Relaxed surfaces of FeCoB2 (P21/m)

Miller indices refer to the conventional cell with roughly a = 4.0 Å, b = 3.0 Å, c = 5.3 Å, beta = 90.5°. A slab's termination, or an adsorbate's site, needn't be the most stable one. Unless it was free, the lattice is the bulk crystal's, which may come from another functional.

A (012) slab (48 B, 24 Co and 24 Fe atoms), relaxed in r2SCAN:
96
Lattice="7.9685 0 0 -0.1029 7.9486 0 0 0 24.7494" pbc="T T F"
B 2.416 2.86 7.146
B 6.4 2.86 7.146
B 3.309 6.767 7.147
B 7.293 6.767 7.147
Fe 2.402 0.751 7.283
Fe 6.387 0.751 7.283
Co 3.344 4.675 7.369
Co 7.328 4.675 7.369
B 0.39 0.215 7.537
B 4.374 0.215 7.537
B 1.359 4.218 7.613
B 5.344 4.218 7.613
Co 0.43 2.357 7.685
Co 4.414 2.357 7.685
Fe 1.355 6.366 7.66
Fe 5.34 6.366 7.66
B 3.507 1.062 9.036
B 7.492 1.062 9.036
B 2.347 5.055 9.037
B 6.331 5.055 9.037
Fe 2.423 2.922 9.243
Fe 6.407 2.922 9.243
Co 3.345 6.926 9.232
Co 7.329 6.926 9.232
Fe 1.483 0.582 9.55
Fe 5.467 0.582 9.55
Co 0.424 4.537 9.629
Co 4.409 4.537 9.629
B 0.426 2.451 9.753
B 4.41 2.451 9.753
B 1.387 6.386 9.781
B 5.371 6.386 9.781
B 2.367 7.263 11.031
B 6.351 7.263 11.031
Co 3.452 1.162 11.147
Co 7.436 1.162 11.147
B 3.474 3.286 11.052
B 7.458 3.286 11.052
Fe 2.424 5.14 11.194
Fe 6.409 5.14 11.194
Fe 1.448 2.782 11.598
Fe 5.432 2.782 11.598
Co 0.42 6.773 11.593
Co 4.404 6.773 11.593
B 0.398 4.648 11.74
B 4.382 4.648 11.74
B 1.496 0.655 11.755
B 5.48 0.655 11.755
B 2.488 1.55 12.994
B 6.472 1.55 12.994
B 3.483 5.505 13.01
B 7.468 5.505 13.01
Co 3.462 3.38 13.157
Co 7.446 3.38 13.157
Fe 2.434 7.371 13.151
Fe 6.418 7.371 13.151
Co 0.532 1.043 13.603
Co 4.516 1.043 13.603
Fe 1.457 5.013 13.555
Fe 5.441 5.013 13.555
B 1.514 2.89 13.718
B 5.499 2.89 13.718
B 0.408 6.867 13.697
B 4.392 6.867 13.697
B 2.494 3.767 14.968
B 6.478 3.767 14.968
B 3.456 7.702 14.996
B 7.44 7.702 14.996
Co 3.457 5.617 15.12
Co 7.441 5.617 15.12
Fe 2.501 1.622 15.199
Fe 6.485 1.622 15.199
Co 0.536 3.227 15.517
Co 4.52 3.227 15.517
Fe 1.458 7.232 15.507
Fe 5.443 7.232 15.507
B 0.477 1.143 15.714
B 4.461 1.143 15.714
B 1.534 5.098 15.713
B 5.519 5.098 15.713
Fe 2.526 3.787 17.09
Fe 6.51 3.787 17.09
B 2.522 5.935 17.136
B 6.506 5.935 17.136
Co 3.451 7.796 17.064
Co 7.435 7.796 17.064
B 3.595 1.989 17.212
B 7.579 1.989 17.212
Co 0.537 5.478 17.38
Co 4.521 5.478 17.38
Fe 1.582 1.453 17.466
Fe 5.566 1.453 17.466
B 0.572 3.386 17.603
B 4.557 3.386 17.603
B 1.466 7.293 17.604
B 5.45 7.293 17.604
